Relaxed point defects in WSi2 (I4/mmm)

Each is one defect in a periodic cell, named by the atoms that it adds and removes. Nearby atoms may have rearranged, and its site needn't be the most stable one. Unless it was free, the lattice is the bulk crystal's, which may come from another functional.

Sn in place of one Si atom (Si39SnW20), relaxed in r2SCAN:
60
Lattice="3.2117 9.6352 0 9.6352 -3.2117 0 -6.4235 -3.2117 -7.8035" pbc="T T T"
W -3.211 -3.216 -7.8
W 3.216 -3.211 -7.8
W -3.216 3.211 -7.8
W 3.211 3.216 -7.8
Si 1.554 -4.763 -6.551
Si -4.763 -1.554 -6.551
Si 4.763 1.554 -6.551
Si -1.554 4.763 -6.551
Si -1.607 -1.606 -6.515
Si 1.606 -1.607 -6.515
Si 4.818 -1.606 -6.513
Si -1.606 1.607 -6.515
Si 1.607 1.606 -6.515
Si 1.606 4.818 -6.513
Si -0.013 -3.2 -5.184
Si 3.213 -3.211 -5.182
Si -3.2 0.013 -5.184
Si 0 0 -5.189
Si 3.2 -0.013 -5.184
Si 6.422 0 -5.182
Si 0.013 3.2 -5.184
Si 3.211 3.213 -5.182
Sn 6.423 3.212 -5.233
Si 0 6.422 -5.182
W -1.606 -1.607 -3.905
W 1.607 -1.606 -3.905
W 4.818 -1.606 -3.901
W -1.607 1.606 -3.905
W 1.606 1.607 -3.905
W 4.774 1.565 -3.863
W 8.07 1.562 -3.863
W 1.606 4.818 -3.901
W 4.777 4.861 -3.863
W 8.073 4.858 -3.863
Si 6.429 -3.202 -2.606
Si 0 0 -2.63
Si 3.206 -0.009 -2.606
Si 6.421 -0.005 -2.608
Si 0.009 3.206 -2.606
Si 3.207 3.215 -2.608
Si 6.423 3.212 -2.569
Si 9.64 3.209 -2.608
Si 3.202 6.429 -2.606
Si 6.426 6.428 -2.608
Si 4.818 -1.606 -1.288
Si 8.033 -1.605 -1.299
Si 1.607 1.602 -1.299
Si 4.808 1.605 -1.284
Si 8.03 1.596 -1.284
Si 1.606 4.818 -1.288
Si 4.817 4.828 -1.284
Si 8.039 4.818 -1.284
Si 11.24 4.821 -1.299
Si 4.814 8.028 -1.299
W 0 0 -0.083
W 6.415 0.006 -0.002
W 3.218 3.22 -0.002
W 6.423 3.212 0
W 9.629 3.204 -0.002
W 6.432 6.418 -0.002

Zr in place of one W atom (Si40W19Zr), relaxed in r2SCAN:
60
Lattice="3.2117 9.6352 0 9.6352 -3.2117 0 -6.4235 -3.2117 -7.8035" pbc="T T T"
Si 1.58 -4.792 -6.499
Si -4.792 -1.58 -6.499
Si -1.609 -1.6 -6.509
Si 1.6 -1.609 -6.509
Si 4.818 -1.606 -6.509
Si -1.6 1.609 -6.509
Si 1.609 1.6 -6.509
Si 4.792 1.58 -6.499
Si -1.58 4.792 -6.499
Si 1.606 4.818 -6.509
Si -0.003 -3.211 -5.192
Si 3.212 -3.211 -5.191
Si -3.211 0.003 -5.192
Si 0 0 -5.187
Si 3.211 -0.003 -5.192
Si 6.423 0 -5.191
Si 0.003 3.211 -5.192
Si 3.211 3.212 -5.191
Si 6.423 3.212 -5.174
Si 0 6.423 -5.191
W -1.614 -1.612 -3.912
W 1.612 -1.614 -3.912
W 4.818 -1.606 -3.902
W -1.612 1.614 -3.912
W 1.614 1.612 -3.912
W 4.81 1.6 -3.891
W 8.035 1.598 -3.891
W 1.606 4.818 -3.902
W 4.812 4.826 -3.891
W 8.037 4.824 -3.891
Si 6.423 -3.211 -2.612
Si 0 0 -2.629
Si 3.212 -0.001 -2.612
Si 6.42 0.001 -2.612
Si 0.001 3.212 -2.612
Si 3.213 3.215 -2.612
Si 6.423 3.212 -2.616
Si 9.634 3.209 -2.612
Si 3.211 6.423 -2.612
Si 6.427 6.423 -2.612
Si 4.818 -1.606 -1.294
Si 8.003 -1.58 -1.304
Si 1.631 1.632 -1.304
Si 4.814 1.612 -1.294
Si 8.023 1.603 -1.294
Si 1.606 4.818 -1.294
Si 4.824 4.821 -1.294
Si 8.033 4.811 -1.294
Si 11.216 4.792 -1.304
Si 4.844 8.004 -1.304
Zr 0 0 0
W 3.229 0 0
W 6.407 0.011 0
W 9.635 0.017 0
W 3.222 3.228 0
W 6.423 3.212 0
W 9.625 3.195 0
W 3.212 6.407 0
W 6.44 6.413 0
W 9.618 6.423 0

Zr in place of one Si atom (Si39W20Zr), relaxed in r2SCAN:
60
Lattice="3.2117 9.6352 0 9.6352 -3.2117 0 -6.4235 -3.2117 -7.8035" pbc="T T T"
W -0.001 -3.21 -7.794
W -3.21 0.001 -7.794
W 3.21 -0.001 -7.794
W 0.001 3.21 -7.794
Si 1.555 -4.765 -6.569
Si -4.765 -1.555 -6.569
Si 4.765 1.555 -6.569
Si -1.555 4.765 -6.569
Si -1.608 -1.609 -6.508
Si 1.609 -1.608 -6.508
Si 4.818 -1.606 -6.508
Si -1.609 1.608 -6.508
Si 1.608 1.609 -6.508
Si 1.606 4.818 -6.508
Si -0.015 -3.2 -5.187
Si 3.214 -3.243 -5.186
Si -3.2 0.015 -5.187
Si 0 0 -5.187
Si 3.2 -0.015 -5.187
Si 6.422 0.031 -5.186
Si 0.015 3.2 -5.187
Si 3.243 3.214 -5.186
Zr 6.423 3.212 -5.234
Si -0.031 6.422 -5.186
W -1.614 -1.607 -3.91
W 1.607 -1.614 -3.91
W 4.818 -1.606 -3.906
W -1.607 1.614 -3.91
W 1.614 1.607 -3.91
W 1.606 4.818 -3.906
W 4.769 1.557 -3.838
W 8.078 1.557 -3.838
W 4.769 4.866 -3.838
W 8.078 4.866 -3.838
Si 6.431 -3.198 -2.61
Si 0 0 -2.639
Si 3.204 -0.014 -2.61
Si 6.42 -0.015 -2.594
Si 0.014 3.204 -2.61
Si 3.197 3.215 -2.594
Si 6.423 3.212 -2.57
Si 9.65 3.209 -2.594
Si 3.198 6.431 -2.61
Si 6.427 6.438 -2.594
Si 4.818 -1.606 -1.288
Si 8.029 -1.598 -1.31
Si 1.613 1.606 -1.31
Si 4.812 1.606 -1.273
Si 8.03 1.601 -1.273
Si 1.606 4.818 -1.288
Si 4.817 4.823 -1.273
Si 8.035 4.818 -1.273
Si 11.234 4.818 -1.31
Si 4.817 8.022 -1.31
W 0 0 -0.11
W 3.229 -0.005 -0.009
W 9.64 0.017 -0.009
W 6.423 3.212 -0.005
W 3.207 6.406 -0.009
W 9.618 6.428 -0.009
